Relaxed point defects in NdZnAsO (P63mc)

Each is one defect in a periodic cell, named by the atoms that it adds and removes. Nearby atoms may have rearranged, and its site needn't be the most stable one. Unless it was free, the lattice is the bulk crystal's, which may come from another functional.

Nd in place of one O atom (As14Nd15O13Zn14, charge +4, atomic moments summing to 0.6 μB), loosely relaxed in r2SCAN:
56
Lattice="2.0225 10.5091 0 -8.0899 7.006 0 -2.0225 3.503 10.7034" pbc="T T T"
Zn -6.078 10.352 0.032
Zn -1.974 3.525 0.079
Zn -4.019 6.973 0.072
Zn -0.041 7.046 0.077
Zn 1.985 10.517 0.076
Zn -1.882 10.556 0.06
As -3.904 9.369 0.639
As -6.091 12.707 0.628
As -2.103 12.936 0.615
As -2.008 5.841 0.759
As -0.009 2.25 0.941
As -6.12 5.873 0.855
As 0.085 9.373 0.972
Nd -5.603 8.424 2.608
Nd -6.042 14.647 2.603
Nd -0.511 11.974 2.754
Nd -0.067 4.573 2.924
Nd -4.102 4.801 2.912
Nd -1.884 8.145 2.929
Nd -4.045 11.666 2.889
O -2.156 3.638 3.422
O 0.024 6.859 3.416
O -3.908 7.085 3.412
O -2.155 10.471 3.41
O -6.025 10.576 3.384
O -3.989 13.918 3.381
Nd -6.01 17.467 3.924
Zn -2.035 3.551 5.433
Zn -4.026 7.016 5.427
Zn -0.042 6.975 5.437
Zn -6.08 10.542 5.403
Zn -2.063 10.47 5.425
Zn -4.023 13.997 5.4
As -6.119 8.169 5.927
As 0.039 11.656 5.89
As -6.086 15.226 5.933
As -4.07 4.688 6.111
As -2.032 8.175 6.149
As -8.094 11.668 6.131
As -4.058 11.673 6.129
Zn -6.078 17.528 6.676
Nd -2.037 5.825 8.193
Nd -4.06 9.36 8.25
Nd -6.03 12.849 8.192
Nd -2.017 12.835 8.159
Nd -8.113 9.515 8.319
Nd -8.247 16.251 8.285
Nd -3.901 16.292 8.288
O -6.116 17.568 8.649
O -2.062 3.513 8.778
O -3.999 7.008 8.77
O -6.089 10.538 8.77
O -2.04 10.547 8.776
O -8.106 13.949 8.752
O -3.959 13.999 8.766
Zn -6.151 17.556 10.679

Nd in place of one O atom (As14Nd15O13Zn14, charge -2, atomic moments summing to 0.6 μB), loosely relaxed in r2SCAN:
56
Lattice="2.0225 10.5091 0 -8.0899 7.006 0 -2.0225 3.503 10.7034" pbc="T T T"
Zn -2.029 3.517 0.082
Zn -4.036 7.005 0.085
Zn 0 6.991 0.087
Zn -6.042 10.503 0.091
Zn -2.012 10.526 0.112
Zn -4.073 14.013 0.083
As 0.005 2.329 0.64
As -6.075 5.848 0.659
As 0.038 9.347 0.675
As -2.036 12.877 0.734
As -2.019 5.833 0.778
As -4.012 9.333 0.784
As -6.07 12.824 0.788
Nd -6.078 17.572 2.311
Nd 0.006 4.511 2.92
Nd -1.867 8.128 2.909
Nd -3.959 11.715 2.916
Nd -4.145 4.712 2.965
Nd -5.775 8.316 3.123
Nd -0.404 11.904 3.147
Nd -6.109 14.924 3.089
O -2.075 3.71 3.498
O -0.027 6.8 3.501
O -3.852 7.023 3.503
O -2.188 10.343 3.497
O -5.969 10.632 3.508
O -4.055 13.959 3.49
Zn -6.104 17.534 5.179
Zn -2.05 3.53 5.516
Zn -4.005 7.021 5.514
Zn -6.043 10.518 5.523
Zn -2.047 10.478 5.505
Zn -8.068 13.97 5.521
Zn -4.065 14.013 5.509
As -4.087 4.698 6.167
As -6.05 8.174 6.199
As -1.986 8.167 6.191
As -8.08 11.654 6.178
As -4.042 11.686 6.203
As -0.035 11.676 6.19
As -6.085 15.188 6.215
Nd -2.032 5.892 8.215
Nd -8.052 9.303 8.181
Nd -2.075 12.822 8.222
Nd -4.056 9.339 8.295
Nd -6.081 12.85 8.298
Nd -4.073 16.347 8.267
Nd -8.086 16.363 8.269
O -2.03 3.519 8.51
O -4.055 7.011 8.764
O -6.05 10.511 8.77
O -2.027 10.497 8.776
O -8.08 14.027 8.778
O -4.06 14.016 8.794
O -6.07 17.501 8.77
Zn -2.008 3.498 10.379

Nd in place of one O atom (As14Nd15O13Zn14, charge -4, atomic moments summing to 1.8 μB), loosely relaxed in r2SCAN:
56
Lattice="2.0225 10.5091 0 -8.0899 7.006 0 -2.0225 3.503 10.7034" pbc="T T T"
Zn -2.028 3.512 0.078
Zn -4.053 7.012 0.078
Zn 0 6.986 0.072
Zn -6.064 10.505 0.087
Zn -1.991 10.503 0.08
Zn -4.051 14.019 0.085
As 0.005 2.326 0.643
As 0.033 9.318 0.634
As -6.078 5.849 0.662
As -2.026 5.839 0.734
As -4.018 9.351 0.735
As -6.057 12.827 0.734
As -2.026 12.841 0.716
Nd -6.093 17.522 2.375
Nd 0.029 4.607 2.918
Nd -4.126 4.673 2.938
Nd -1.975 8.226 2.911
Nd -4.044 11.671 2.956
Nd -6.124 14.766 3.137
Nd -5.681 8.337 3.16
Nd -0.351 11.956 3.157
O -2.032 3.769 3.537
O -3.817 6.901 3.513
O -0.209 6.869 3.512
O -2.117 10.454 3.501
O -6.072 10.607 3.513
O -3.972 13.955 3.501
Zn -6.053 17.498 5.141
Zn -2.039 3.542 5.541
Zn -3.997 7.004 5.506
Zn -6.062 10.521 5.511
Zn -2.028 10.507 5.502
Zn -8.106 13.985 5.509
Zn -4.055 14.005 5.501
As -4.083 4.69 6.2
As -6.038 8.18 6.218
As -2.003 8.19 6.207
As -8.081 11.674 6.206
As -4.048 11.677 6.204
As -0.004 11.679 6.203
As -6.089 15.165 6.223
Nd -2.033 5.891 8.236
Nd -8.05 9.304 8.192
Nd -2.065 12.816 8.23
Nd -4.058 9.333 8.297
Nd -6.088 12.853 8.291
Nd -4.075 16.344 8.253
Nd -8.08 16.365 8.255
O -2.019 3.524 8.526
O -4.061 7.006 8.755
O -6.048 10.517 8.757
O -2.026 10.48 8.751
O -8.08 14.037 8.764
O -4.066 14.016 8.758
O -6.057 17.502 8.763
Zn -2.015 3.496 10.406

Nd in place of one As atom (As13Nd15O14Zn14, charge +2), loosely relaxed in r2SCAN:
56
Lattice="2.0225 10.5091 0 -8.0899 7.006 0 -2.0225 3.503 10.7034" pbc="T T T"
Zn -1.499 3.55 0.084
Zn -0.141 6.955 0.118
Zn -4.051 7.095 0.124
Zn -2.184 10.529 0.13
Zn -6.532 10.554 0.075
Zn -3.744 13.919 0.099
Nd -0.065 0.694 0.386
As -4.303 9.427 0.829
As -1.691 12.81 0.812
As -6.009 12.888 0.809
As -6.028 5.786 0.872
As -2.068 5.823 0.869
As -0.106 9.332 0.861
Nd -4.08 11.734 2.947
Nd -4.015 4.678 2.984
Nd -0.009 4.788 2.976
Nd -2.041 8.2 2.957
Nd -6.066 15.245 3.024
O -6.071 17.816 3.141
Nd -5.922 8.247 3.15
Nd -0.153 11.733 3.179
O -6.111 10.572 3.428
O -4.055 14.059 3.424
O -1.961 3.532 3.471
O -4.005 6.998 3.492
O 0.007 7.075 3.454
O -2.12 10.548 3.474
Zn -4.076 14.068 5.448
Zn -1.98 3.579 5.497
Zn -4.019 7.025 5.514
Zn -6.061 10.581 5.463
Zn -2.117 10.611 5.501
Zn -8.087 14.105 5.475
Zn -6.064 17.619 5.5
As -4.056 4.675 6.138
As -6.076 8.238 6.147
As -2.031 8.312 6.088
As -8.059 11.751 6.135
As -6.073 15.297 6.112
As -0.024 11.739 6.174
As -4.1 11.775 6.185
Nd -1.988 6.069 7.968
Nd -8.177 9.361 8.33
Nd -4.133 9.4 8.304
Nd -2.01 12.829 8.33
Nd -6.125 12.907 8.341
Nd -3.916 16.336 8.312
Nd -8.068 16.497 8.323
O -3.949 7.087 8.811
O -2.185 10.483 8.811
O -6.131 10.575 8.844
O -4.086 14.017 8.845
O -8.141 14.119 8.81
O -5.849 17.478 8.804
O -1.997 3.931 8.914
Zn -8.072 18.735 10.332

Nd in place of one As atom (As13Nd15O14Zn14, charge +4), loosely relaxed in r2SCAN:
56
Lattice="2.0225 10.5091 0 -8.0899 7.006 0 -2.0225 3.503 10.7034" pbc="T T T"
Zn -1.501 3.546 0.025
Zn -6.59 10.503 0.033
Zn -0.177 6.94 0.082
Zn -3.974 7.145 0.071
Zn -2.241 10.576 0.078
Zn -3.723 13.885 0.082
Zn -6.089 15.159 0.204
Nd -0.078 0.708 0.385
As -6.035 5.781 0.781
As -2.072 5.809 0.849
As -0.105 9.342 0.818
As -4.311 9.436 0.802
As -5.982 12.823 0.78
As -1.656 12.809 0.791
Nd -4.017 4.674 2.988
Nd -0.003 4.793 2.993
Nd -2.036 8.191 2.964
Nd -4.058 11.734 2.965
O -6.067 17.81 3.139
Nd -5.931 8.268 3.151
Nd -0.138 11.742 3.211
Nd -6.058 15.283 3.178
O -6.098 10.589 3.428
O -4.059 14.069 3.44
O -1.972 3.546 3.47
O -4.023 6.998 3.46
O 0.026 7.085 3.467
O -2.096 10.525 3.472
Zn -1.995 3.575 5.493
Zn -4.023 7.027 5.485
Zn -6.066 10.592 5.459
Zn -2.088 10.591 5.502
Zn -8.087 14.096 5.489
Zn -4.069 14.058 5.463
Zn -6.064 17.65 5.544
As -4.07 4.693 6.134
As -2.032 8.279 6.099
As -8.068 11.745 6.139
As -6.065 15.305 6.143
As -6.055 8.253 6.153
As -0.025 11.748 6.209
As -4.085 11.76 6.178
Nd -2.02 5.999 7.964
Nd -8.064 9.426 8.281
Nd -4.048 9.41 8.271
Nd -6.136 12.921 8.292
Nd -2.107 12.923 8.27
Nd -8.085 16.383 8.274
Nd -3.971 16.412 8.286
O -3.959 7.094 8.765
O -6.075 10.578 8.799
O -2.016 10.569 8.804
O -8.171 14.085 8.777
O -4.104 14.064 8.804
O -6 17.565 8.809
O -2.04 3.714 8.927

Nd in place of one As atom (As13Nd15O14Zn14, charge +6), relaxed in r2SCAN:
56
Lattice="2.0225 10.5091 0 -8.0899 7.006 0 -2.0225 3.503 10.7034" pbc="T T T"
Zn -0.192 6.964 0.025
Zn -3.998 7.069 0.016
Zn -2.165 10.479 0.042
Zn -3.813 13.885 0.075
Zn -6.071 15.214 0.136
Nd 0.031 0.708 0.42
As -6.01 5.781 0.776
As -0.047 9.356 0.81
As -2.058 5.847 0.883
As -4.163 9.303 0.888
As -1.851 12.727 0.874
As -6.097 12.909 0.876
Nd -4.027 4.669 3.024
Nd -2.019 8.207 3.017
Nd -4.07 11.736 3.022
O -6.053 17.915 2.963
Nd -0.007 4.825 3.102
Nd -5.915 8.249 3.236
Nd -0.136 11.738 3.246
Nd -6.044 15.313 3.175
O -6.129 10.571 3.413
O -1.968 3.538 3.46
O -3.995 6.983 3.488
O 0.041 7.113 3.481
O -2.098 10.524 3.487
O -4.083 14.078 3.457
Zn -2.001 3.572 5.489
Zn -4.029 6.996 5.496
Zn -6.069 10.575 5.455
Zn -2.08 10.581 5.502
Zn -4.077 14.049 5.468
Zn -8.087 14.099 5.494
Zn -6.073 17.639 5.678
As -4.076 4.672 6.14
As -2.042 8.269 6.108
As -8.068 11.736 6.134
As -6.073 15.289 6.145
As -6.05 8.238 6.177
As -4.079 11.743 6.16
As -0.033 11.756 6.208
Nd -2.034 5.967 7.906
Nd -4.036 9.403 8.214
Nd -6.095 12.85 8.199
Nd -8.13 16.4 8.212
Nd -4.033 16.351 8.239
Nd -8.079 9.422 8.266
Nd -2.083 12.937 8.253
O -3.971 7.027 8.8
O -6.062 10.547 8.762
O -2.028 10.58 8.77
O -8.171 14.046 8.81
O -4.105 14.03 8.785
O -6.05 17.538 8.803
O -2.008 3.762 8.947
Zn -7.708 14.297 10.644
Zn -4.327 7.218 10.674

Nd in place of one As atom (As13Nd15O14Zn14, charge -2, atomic moments summing to 1.1 μB), loosely relaxed in r2SCAN:
56
Lattice="2.0225 10.5091 0 -8.0899 7.006 0 -2.0225 3.503 10.7034" pbc="T T T"
Zn -1.778 3.136 0.068
Zn -0.053 7.021 0.125
Zn -8.03 7.421 0.098
Zn -4.021 6.93 0.152
Zn -2.139 10.413 0.158
Zn -4.181 13.872 0.151
As -6.117 5.73 0.705
As 0.04 9.375 0.707
As -2.083 12.778 0.735
As -1.986 5.7 0.77
As -4.282 9.278 0.802
As -6.257 12.646 0.787
Nd -7.543 9.748 1.729
Nd -4.069 4.561 2.827
Nd -2.026 8.255 2.794
Nd -0.156 11.616 2.804
Nd -4.157 11.637 2.879
Nd -5.966 15.271 2.861
Nd -5.845 7.601 3.045
O -1.879 3.448 3.333
Nd -0.134 5.147 3.269
O -6.144 17.697 3.295
O -2.112 10.511 3.429
O -4.056 13.886 3.376
O -3.721 6.817 3.49
O -6.252 10.871 3.512
O -0.009 7.38 3.553
Zn -6.081 17.593 5.339
Zn -1.993 3.458 5.373
Zn -2.065 10.51 5.448
Zn -4.042 13.977 5.386
Zn -3.98 6.903 5.506
Zn -6.119 10.506 5.453
Zn -8.07 14.18 5.63
As -4.039 4.575 6.124
As -6.051 8.165 6.102
As -0.018 11.674 6.113
As -5.981 15.274 6.063
As -2.08 8.216 6.211
As -8.14 11.728 6.211
As -4.069 11.663 6.167
Nd -6.012 12.792 8.199
Nd -8.119 16.42 8.229
Nd -2.058 5.831 8.261
Nd -8.13 9.359 8.316
Nd -2.04 12.857 8.324
Nd -4.1 16.333 8.323
Nd -4.056 9.295 8.361
O -7.883 14.132 8.409
O -4.12 6.949 8.736
O -2.045 3.481 8.753
O -6.077 10.479 8.814
O -2.05 10.534 8.788
O -4.08 13.99 8.821
O -6.106 17.526 8.803
Zn -8.22 13.869 10.267

Nd in place of one As atom (As13Nd15O14Zn14, charge -4, atomic moments summing to 1 μB), loosely relaxed in r2SCAN:
56
Lattice="2.0225 10.5091 0 -8.0899 7.006 0 -2.0225 3.503 10.7034" pbc="T T T"
Zn -4.048 6.99 0.092
Zn -0.004 7.184 0.132
Zn -7.922 7.417 0.162
Zn -1.867 10.53 0.15
Zn -3.948 13.974 0.196
Nd -6.464 10.06 0.339
Zn -1.115 2.417 0.633
As -6.06 5.814 0.783
As -3.804 9.302 0.825
As 0.214 9.477 0.811
As -6.079 12.865 0.783
As -1.801 12.854 0.796
As -2.023 5.945 0.866
Nd -4.108 11.713 2.796
Nd -3.988 4.615 2.898
Nd -2.033 8.215 2.941
Nd -6.068 15.031 2.909
Nd -0.048 4.727 2.966
Nd -6.09 7.926 3.016
O -6.204 10.262 3.08
Nd 0 11.607 3.094
O -3.953 14.05 3.421
O -2.049 3.472 3.534
O -3.993 6.933 3.475
O -0.079 7.079 3.464
O -2.059 10.53 3.48
O -6.1 17.397 3.521
Zn -6.131 10.469 5.18
Zn -4.087 13.954 5.419
Zn -2.041 3.471 5.539
Zn -4.067 6.98 5.502
Zn -2.058 10.539 5.485
Zn -8.091 13.976 5.477
Zn -6.09 17.438 5.536
As -4.146 11.619 6.047
As -4.111 4.632 6.135
As -6.116 8.199 6.1
As -2.031 8.19 6.132
As -8.068 11.628 6.122
As -0.012 11.628 6.232
As -6.09 15.124 6.207
Nd -2.165 5.921 8.173
Nd -4.04 9.311 8.206
Nd -6.031 12.781 8.306
Nd -1.987 12.908 8.317
Nd -8.145 9.328 8.368
Nd -8.265 16.209 8.415
Nd -4.106 16.35 8.355
O -4.254 7.024 8.503
O -2.011 3.476 8.716
O -6.082 10.46 8.782
O -2.055 10.681 8.79
O -7.993 13.825 8.755
O -4.027 13.998 8.813
O -6.108 17.498 8.873
Zn -2.588 8.007 10.342

Nd in place of one As atom (As13Nd15O14Zn14, charge +3, atomic moments summing to 0.5 μB), loosely relaxed in r2SCAN:
56
Lattice="2.0225 10.5091 0 -8.0899 7.006 0 -2.0225 3.503 10.7034" pbc="T T T"
Zn -1.5 3.558 0.048
Zn -6.545 10.537 0.041
Zn -0.164 6.947 0.107
Zn -4.027 7.115 0.087
Zn -2.199 10.543 0.095
Zn -3.721 13.896 0.093
Nd -0.079 0.717 0.398
As -6.04 5.784 0.834
As -0.089 9.34 0.841
As -4.301 9.431 0.808
As -1.664 12.802 0.803
As -5.997 12.869 0.801
As -2.079 5.819 0.859
Nd -4.015 4.671 2.992
Nd -0.009 4.793 2.987
Nd -2.04 8.194 2.961
Nd -4.072 11.728 2.959
Nd -6.063 15.257 3.084
Nd -5.921 8.261 3.164
Nd -0.148 11.737 3.202
O -6.067 17.82 3.152
O -6.108 10.583 3.431
O -4.056 14.059 3.428
O -1.966 3.537 3.475
O -4.014 6.994 3.476
O 0.011 7.079 3.462
O -2.108 10.535 3.471
Zn -1.987 3.578 5.501
Zn -4.022 7.024 5.501
Zn -6.059 10.586 5.468
Zn -2.102 10.602 5.5
Zn -8.088 14.102 5.485
Zn -4.078 14.065 5.453
Zn -6.064 17.63 5.511
As -4.064 4.679 6.138
As -2.034 8.3 6.092
As -8.061 11.745 6.137
As -6.073 15.301 6.123
As -6.068 8.243 6.151
As -0.023 11.745 6.196
As -4.087 11.771 6.182
Nd -2.003 6.033 7.968
Nd -8.133 9.386 8.323
Nd -4.105 9.403 8.281
Nd -6.126 12.916 8.307
Nd -2.052 12.867 8.315
Nd -3.941 16.37 8.293
Nd -8.075 16.452 8.312
O -3.955 7.09 8.783
O -2.126 10.512 8.806
O -6.118 10.577 8.812
O -4.083 14.034 8.816
O -8.15 14.111 8.781
O -5.907 17.511 8.808
O -2.022 3.839 8.935
Zn -8.086 18.706 10.585

Nd in place of one As atom (As13Nd15O14Zn14, charge +1, atomic moments summing to 0.5 μB), loosely relaxed in r2SCAN:
56
Lattice="2.0225 10.5091 0 -8.0899 7.006 0 -2.0225 3.503 10.7034" pbc="T T T"
Zn -1.538 3.505 0.062
Zn -0.143 6.927 0.123
Zn -4.03 7.1 0.135
Zn -2.095 10.534 0.138
Zn -3.78 13.93 0.107
Zn -6.504 10.451 0.176
Nd -0.12 0.734 0.369
As -4.162 9.436 0.83
As -1.736 12.834 0.831
As -6.018 12.874 0.805
As -6.037 5.817 0.872
As -2.072 5.798 0.862
As -0.077 9.29 0.878
Nd 0.004 4.769 2.945
Nd -2.042 8.198 2.94
Nd -4.062 11.741 2.931
Nd -4.02 4.696 2.972
Nd -5.938 8.289 3.042
Nd -6.066 15.244 3.019
Nd -0.15 11.739 3.17
O -6.097 17.788 3.181
O 0.008 7.055 3.447
O -6.079 10.601 3.441
O -4.055 14.064 3.433
O -1.96 3.536 3.471
O -4.02 7.016 3.466
O -2.107 10.549 3.49
Zn -1.98 3.584 5.498
Zn -4.039 7.049 5.484
Zn -6.053 10.579 5.468
Zn -2.112 10.608 5.512
Zn -8.089 14.094 5.466
Zn -4.076 14.073 5.457
Zn -6.061 17.62 5.455
As -4.055 4.692 6.124
As -6.088 8.241 6.134
As -2.03 8.305 6.086
As -8.057 11.752 6.144
As -6.082 15.298 6.119
As -0.021 11.737 6.165
As -4.092 11.779 6.196
Nd -2.001 6.078 8.004
Nd -8.185 9.364 8.336
Nd -4.155 9.398 8.295
Nd -1.994 12.825 8.328
Nd -3.937 16.347 8.31
Nd -6.126 12.925 8.378
Nd -8.075 16.489 8.353
O -3.995 7.098 8.769
O -2.196 10.473 8.813
O -6.137 10.591 8.85
O -4.053 14.026 8.841
O -5.862 17.479 8.805
O -1.999 3.919 8.89
O -8.15 14.102 8.865
Zn -8.078 18.748 10.344

Nd in place of one As atom (As13Nd15O14Zn14, charge +5, atomic moments summing to 0.4 μB), loosely relaxed in r2SCAN:
56
Lattice="2.0225 10.5091 0 -8.0899 7.006 0 -2.0225 3.503 10.7034" pbc="T T T"
Zn -2.008 3.611 0.01
Zn -3.993 7.084 0.043
Zn -6.097 10.583 0.013
Zn -0.174 6.94 0.066
Zn -2.186 10.519 0.052
Zn -3.787 13.884 0.074
Zn -6.081 15.198 0.16
Nd -0.036 0.742 0.417
As -6.024 5.779 0.775
As -0.077 9.344 0.811
As -4.195 9.356 0.85
As -1.792 12.758 0.847
As -6.03 12.863 0.827
As -2.063 5.826 0.87
Nd -4.026 4.676 3.004
Nd -0.002 4.804 3.025
Nd -2.025 8.197 2.994
Nd -4.056 11.739 2.991
O -6.058 17.883 2.992
Nd -5.922 8.272 3.184
Nd -0.133 11.748 3.222
Nd -6.054 15.305 3.171
O -6.101 10.592 3.425
O -4.075 14.079 3.448
O -1.974 3.549 3.464
O -4.01 6.991 3.475
O 0.036 7.095 3.472
O -2.091 10.523 3.483
Zn -1.999 3.577 5.486
Zn -4.024 7.011 5.489
Zn -6.065 10.593 5.458
Zn -2.082 10.581 5.502
Zn -8.09 14.095 5.489
Zn -4.068 14.059 5.463
Zn -6.066 17.645 5.665
As -4.069 4.686 6.142
As -2.036 8.273 6.111
As -8.071 11.743 6.132
As -6.069 15.296 6.14
As -6.046 8.252 6.158
As -4.076 11.756 6.166
As -0.034 11.754 6.207
Nd -2.026 5.987 7.966
Nd -4.041 9.415 8.245
Nd -6.096 12.883 8.24
Nd -8.076 9.431 8.276
Nd -2.092 12.929 8.265
Nd -8.108 16.388 8.251
Nd -4.01 16.386 8.258
O -3.987 7.065 8.764
O -6.068 10.563 8.782
O -2.018 10.572 8.799
O -8.146 14.061 8.769
O -4.096 14.056 8.79
O -6.033 17.553 8.801
O -2.024 3.731 8.942

Nd in place of one As atom (As13Nd15O14Zn14, charge -1, atomic moments summing to 0.6 μB), loosely relaxed in r2SCAN:
56
Lattice="2.0225 10.5091 0 -8.0899 7.006 0 -2.0225 3.503 10.7034" pbc="T T T"
Zn -0.07 0.336 0.014
Zn -1.857 3.129 0.017
Zn -0.054 6.992 0.137
Zn -4.022 6.943 0.169
Zn -2.161 10.429 0.156
Zn -4.185 13.963 0.204
As -0.007 9.352 0.727
As -1.994 5.688 0.799
As -6.142 5.851 0.799
As -4.291 9.297 0.802
As -2.106 12.787 0.762
As -6.245 12.656 0.861
Nd -7.619 9.66 1.551
Nd -4.004 4.576 2.844
Nd -2.022 8.193 2.818
Nd -0.161 11.606 2.827
Nd -6.024 15.239 2.825
Nd -4.149 11.656 2.879
Nd -5.78 7.962 3.231
O -6.035 17.813 3.238
O -1.876 3.451 3.312
Nd -0.046 5.041 3.253
O -2.129 10.486 3.409
O -4.045 13.983 3.362
O -3.829 6.835 3.538
O -0.004 7.293 3.525
O -6.169 10.457 3.467
Zn -6.08 17.634 5.294
Zn -1.99 3.465 5.37
Zn -2.066 10.489 5.431
Zn -4.052 13.988 5.372
Zn -6.107 10.479 5.48
Zn -3.981 6.9 5.583
Zn -8.048 14.159 5.615
As -5.979 15.32 5.997
As -4.041 4.562 6.117
As -4.07 11.663 6.123
As -0.024 11.674 6.083
As -6.068 8.148 6.215
As -2.06 8.199 6.209
As -8.119 11.715 6.199
Nd -5.991 12.779 8.202
Nd -8.112 16.448 8.213
Nd -2.066 5.819 8.273
Nd -2.057 12.844 8.301
Nd -4.127 16.326 8.328
Nd -4.046 9.278 8.375
Nd -8.113 9.369 8.362
O -7.766 14.195 8.372
O -2.066 3.434 8.707
O -4.144 6.936 8.711
O -6.055 10.476 8.827
O -2.049 10.529 8.808
O -4.079 13.99 8.819
O -6.122 17.554 8.857
Zn -8.187 13.963 10.216

Nd in place of one As atom (As13Nd15O14Zn14, charge -3, atomic moments summing to 0.5 μB), loosely relaxed in r2SCAN:
56
Lattice="2.0225 10.5091 0 -8.0899 7.006 0 -2.0225 3.503 10.7034" pbc="T T T"
Zn -1.784 3.234 0.085
Zn -0.044 6.917 0.156
Zn -4.09 6.974 0.221
Zn -2.066 10.434 0.158
Zn -4.221 14.037 0.213
As -2.083 5.727 0.81
As -4.132 9.328 0.758
As -6.213 12.598 0.822
As -2.073 12.832 0.767
As -6.277 6.01 0.936
As -0.013 9.264 0.856
Nd -7.068 9.533 0.97
O -8.118 9.036 2.846
Nd -0.067 11.736 2.822
Nd -4.175 4.658 2.9
Nd -2.031 8.103 2.902
Nd -4.047 11.577 2.881
Nd -6.15 14.894 2.905
Nd -0.213 4.537 3.086
Nd -5.966 8.052 3.412
O -2.104 10.397 3.447
O -4.063 13.874 3.409
O -2.293 3.551 3.509
O -0.142 6.921 3.517
O -5.963 10.436 3.47
O -3.943 6.905 3.593
Zn -6.159 17.322 4.99
Zn -2.002 10.426 5.437
Zn -4.098 13.853 5.418
Zn -2.153 3.46 5.51
Zn -0.072 6.911 5.544
Zn -6.124 10.419 5.505
Zn -4.062 6.938 5.632
As 0.038 11.616 6.03
As -6.102 15.071 5.951
As -4.06 11.54 6.151
As -8.158 11.596 6.206
As -2.175 15.1 6.178
As -6.199 8.063 6.275
As -2.049 8.121 6.261
Nd -8.011 16.528 8.1
Nd -2.285 5.71 8.247
Nd -2.053 12.697 8.238
Nd -5.909 12.822 8.203
Nd -4.07 9.205 8.42
Nd -8.106 9.485 8.42
Nd -4.365 16.208 8.377
O -2.173 3.347 8.672
O -4.232 6.902 8.785
O -2.039 10.44 8.832
O -3.904 13.855 8.842
O -6.021 10.466 8.87
O -6.34 15.074 8.882
O -6.172 17.784 8.919
Zn -7.872 14.232 9.692
Zn -0.337 14.256 10.651

Nd in place of one As atom (As13Nd15O14Zn14, charge -5, atomic moments summing to 1.5 μB), loosely relaxed in r2SCAN:
56
Lattice="2.0225 10.5091 0 -8.0899 7.006 0 -2.0225 3.503 10.7034" pbc="T T T"
Zn -4.022 6.986 0.09
Zn -0.022 7.165 0.1
Zn -7.982 7.408 0.121
Zn -1.867 10.553 0.143
Zn -3.976 13.979 0.19
Nd -6.437 9.952 0.42
Zn -1.119 2.461 0.603
As -6.069 5.849 0.752
As -3.763 9.278 0.842
As 0.185 9.451 0.803
As -6.093 12.869 0.81
As -1.811 12.876 0.803
As -2.026 5.887 0.878
Nd -4.035 11.59 2.791
Nd -4.148 4.67 2.92
Nd -1.93 8.168 2.918
Nd -5.959 15.166 2.904
Nd -0.135 4.66 2.967
Nd -6.054 7.843 3.034
Nd -0.025 11.664 3.071
O -6.175 10.39 3.19
O -4.048 13.828 3.41
O -3.872 6.996 3.472
O 0.058 7.006 3.474
O -2.04 10.492 3.47
O -6.195 17.469 3.486
O -2.094 3.511 3.552
Zn -6.12 10.436 5.257
Zn -4.084 13.955 5.414
Zn -4.06 6.989 5.485
Zn -2.051 10.524 5.485
Zn -8.062 13.978 5.483
Zn -6.101 17.437 5.497
Zn -2.059 3.481 5.553
As -4.124 4.646 6.115
As -6.13 8.173 6.113
As -2 8.179 6.111
As -8.069 11.634 6.139
As -4.139 11.618 6.059
As -0.019 11.636 6.216
As -6.071 15.135 6.192
Nd -2.126 5.918 8.198
Nd -4.027 9.287 8.183
Nd -2.043 12.922 8.28
Nd -8.15 9.392 8.377
Nd -6.09 12.776 8.351
Nd -8.271 16.241 8.441
Nd -4.116 16.368 8.355
O -4.247 6.999 8.489
O -2.09 3.437 8.676
O -6.024 10.437 8.791
O -2.083 10.717 8.759
O -7.987 13.934 8.775
O -4.064 14.02 8.815
O -6.109 17.532 8.874
Zn -2.517 8.037 10.288

Nd in place of one Zn atom (As14Nd15O14Zn13, charge +1), loosely relaxed in r2SCAN:
56
Lattice="2.0225 10.5091 0 -8.0899 7.006 0 -2.0225 3.503 10.7034" pbc="T T T"
Zn -2.111 3.572 0.085
Zn 0.01 6.914 0.085
Zn -3.984 7.049 0.079
Zn -2.085 10.479 0.085
Zn -6.035 10.582 0.088
Zn -3.995 13.922 0.082
Nd -6.056 17.534 0.238
As -2.024 5.859 0.817
As -4.099 9.34 0.807
As -1.978 12.775 0.803
As -6.026 12.881 0.814
As -0.022 2.647 0.862
As -5.831 5.683 0.866
As -0.214 9.178 0.868
Nd -4.04 11.676 2.924
Nd -4.012 4.65 2.977
Nd 0.008 4.71 2.973
Nd -6.003 8.219 2.993
Nd -2.045 8.162 2.97
Nd -0.059 11.702 3.002
Nd -6.047 15.108 2.993
O -6.065 17.525 3.281
O -2.001 3.496 3.477
O -4.057 6.993 3.469
O -0.002 7.024 3.473
O -6.058 10.531 3.468
O -2.045 10.511 3.469
O -4.026 13.987 3.473
Zn -6.061 17.504 5.374
Zn -2.012 3.501 5.489
Zn -4.046 6.992 5.484
Zn -6.071 10.512 5.475
Zn -2.038 10.511 5.478
Zn -8.099 14.027 5.486
Zn -4.042 14 5.483
As -6.083 8.162 6.122
As 0.01 11.66 6.13
As -6.067 15.198 6.131
As -4.048 4.666 6.17
As -2.039 8.189 6.163
As -8.092 11.692 6.164
As -4.06 11.671 6.162
Nd -2.038 5.928 8.213
Nd -8.032 9.3 8.202
Nd -2.092 12.803 8.207
Nd -4.05 9.351 8.294
Nd -6.094 12.844 8.281
Nd -4.042 16.325 8.284
Nd -8.084 16.361 8.278
O -2.016 3.49 8.734
O -4.067 7.029 8.777
O -6.069 10.51 8.768
O -2.019 10.498 8.774
O -8.091 14.046 8.776
O -4.066 13.986 8.774
O -6.038 17.501 8.773
